Relaxed structures: La2Ir2Pt2P3

Films of La2Ir2Pt2P3 with (100) faces were cut to different thicknesses. Each has the bulk's composition, and bare surfaces. Indices refer to the conventional cell of the ordered crystal (I-4m2). The in-plane lattice was held at the bulk's, and all atoms relaxed.

La2Ir2Pt2P3 (I-4m2), relaxed in PBEsol:
{"group": "I-4m2", "cell": {"a": 4.077, "c": 19.351}, "sites": [["Ir", "4f", 0, 0.5, 0.5009], ["La", "4e", 0, 0, 0.3732], ["P", "2c", 0, 0.5, 0.25], ["P", "4e", 0, 0, 0.0714], ["Pt", "4e", 0, 0, 0.1934]]}

The (100) surface of La2Ir2Pt2P3 (I-4m2), 4.1 Å film, relaxed in r2SCAN:
18
Lattice="4.1094 0 0 0 19.5186 0 0 0 15.0388" pbc="T T F"
P 2.055 1.122 5.879
Ir 0 19.324 6.037
P 2.055 18.074 6.184
Pt 2.055 3.359 6.455
La 2.055 7.948 6.534
La 2.055 12.016 6.878
Ir 0 9.893 6.966
Pt 2.055 15.892 6.977
P 0 14.843 7.056
P 2.055 5.084 7.983
Ir 2.055 0.134 8.073
Pt 0 6.132 8.062
La 0 2.257 8.161
La 0 17.708 8.505
Pt 0 13.119 8.584
P 0 8.315 8.855
Ir 2.055 9.565 9.001
P 0 10.881 9.16

The (100) surface of La2Ir2Pt2P3 (I-4m2), 4.1 Å film, relaxed in PBEsol:
18
Lattice="4.0766 0 0 0 19.3512 0 0 0 15.0388" pbc="T T F"
P 2.038 1.102 5.815
Ir 0 19.151 6.047
P 2.038 17.891 6.196
Pt 2.038 3.338 6.33
La 2.038 7.885 6.558
Ir 0 9.85 7
La 2.038 11.97 6.972
P 0 14.668 7.108
Pt 2.038 15.739 7.052
P 2.038 4.993 7.931
Ir 2.038 0.174 8.039
Pt 0 6.063 7.987
La 0 2.295 8.067
La 0 17.56 8.48
Pt 0 13.013 8.709
P 0 8.215 8.843
Ir 2.038 9.476 8.992
P 0 10.778 9.224

The (100) surface of La2Ir2Pt2P3 (I-4m2), 6.1 Å film, relaxed in r2SCAN:
27
Lattice="4.1094 0 0 0 19.5186 0 0 0 17.0771" pbc="T T F"
La 2.055 12.15 6.326
Pt 2.055 15.698 6.296
La 2.055 7.786 6.376
P 0 14.618 6.428
P 2.055 1.183 6.462
P 2.055 18.081 6.458
Ir 0 9.836 6.596
Ir 0 19.372 6.591
Pt 2.055 3.512 6.81
La 0 2.339 8.539
P 2.055 5.078 8.539
Pt 0 6.19 8.539
P 0 8.491 8.539
Ir 2.055 9.901 8.539
P 0 11.284 8.539
Pt 0 13.589 8.539
La 0 16.936 8.539
Ir 2.055 19.382 8.539
Pt 2.055 3.512 10.267
Ir 0 9.836 10.481
Ir 0 19.372 10.486
P 2.055 1.183 10.615
P 0 14.618 10.649
P 2.055 18.081 10.619
La 2.055 7.786 10.701
La 2.055 12.15 10.751
Pt 2.055 15.698 10.781

The (100) surface of La2Ir2Pt2P3 (I-4m2), 6.1 Å film, relaxed in PBEsol:
27
Lattice="4.0766 0 0 0 19.3512 0 0 0 17.0771" pbc="T T F"
Pt 2.038 15.572 6.326
La 2.038 12.111 6.427
P 0 14.493 6.409
P 2.038 1.183 6.464
La 2.038 7.598 6.512
P 2.038 17.927 6.47
Ir 0 9.755 6.611
Ir 0 19.216 6.607
Pt 2.038 3.49 6.803
La 0 2.326 8.539
P 2.038 5.013 8.539
Pt 0 6.106 8.539
P 0 8.421 8.539
Ir 2.038 9.797 8.539
P 0 11.203 8.539
Pt 0 13.526 8.539
La 0 16.795 8.539
Ir 2.038 19.23 8.539
Pt 2.038 3.49 10.274
Ir 0 9.755 10.466
Ir 0 19.216 10.47
P 2.038 1.183 10.613
La 2.038 7.598 10.565
La 2.038 12.111 10.65
P 2.038 17.927 10.608
P 0 14.493 10.668
Pt 2.038 15.572 10.751

The (100) surface of La2Ir2Pt2P3 (I-4m2), 8.2 Å film, relaxed in r2SCAN:
36
Lattice="4.1094 0 0 0 19.5186 0 0 0 19.1154" pbc="T T F"
P 2.055 1.116 6.188
Pt 2.055 3.451 6.433
La 2.055 7.93 6.433
Pt 2.055 15.641 6.431
P 2.055 18.015 6.361
Ir 0 19.331 6.404
La 2.055 12.162 6.592
P 0 14.522 6.584
Ir 0 9.902 6.844
La 0 2.485 8.19
P 2.055 5.016 8.207
Pt 0 6.149 8.27
Ir 2.055 19.445 8.338
La 0 16.922 8.458
P 0 8.444 8.714
Pt 0 13.577 8.798
Ir 2.055 9.853 8.851
P 0 11.226 8.852
Ir 0 0.093 10.264
P 2.055 1.466 10.263
Pt 2.055 3.818 10.317
P 2.055 18.203 10.401
La 2.055 7.163 10.657
Ir 0 9.685 10.777
Pt 2.055 15.908 10.845
La 2.055 12.245 10.925
P 0 14.775 10.908
Ir 2.055 0.143 12.271
La 0 2.403 12.523
P 2.055 4.762 12.532
Pt 0 5.881 12.684
Ir 2.055 9.571 12.711
Pt 0 13.21 12.683
La 0 17.69 12.682
P 0 8.256 12.755
P 0 10.875 12.927

The (100) surface of La2Ir2Pt2P3 (I-4m2), 8.2 Å film, relaxed in PBEsol:
36
Lattice="4.0766 0 0 0 19.3512 0 0 0 19.1154" pbc="T T F"
P 2.038 1.121 6.211
Pt 2.038 3.439 6.439
P 2.038 17.855 6.391
Ir 0 19.175 6.438
La 2.038 7.786 6.52
Pt 2.038 15.502 6.471
P 0 14.391 6.59
La 2.038 12.101 6.674
Ir 0 9.81 6.849
La 0 2.456 8.205
P 2.038 4.955 8.217
Pt 0 6.071 8.285
Ir 2.038 19.293 8.359
La 0 16.791 8.469
P 0 8.362 8.722
Ir 2.038 9.761 8.832
P 0 11.148 8.848
Pt 0 13.496 8.811
Ir 0 0.086 10.283
P 2.038 1.472 10.267
Pt 2.038 3.82 10.304
P 2.038 18.038 10.394
La 2.038 7.115 10.646
Ir 0 9.618 10.756
Pt 2.038 15.747 10.83
La 2.038 12.132 10.91
P 0 14.63 10.899
Ir 2.038 0.134 12.267
La 0 2.425 12.441
P 2.038 4.715 12.525
Pt 0 5.827 12.645
La 0 17.462 12.595
P 0 8.179 12.725
Ir 2.038 9.499 12.677
Pt 0 13.114 12.677
P 0 10.796 12.904
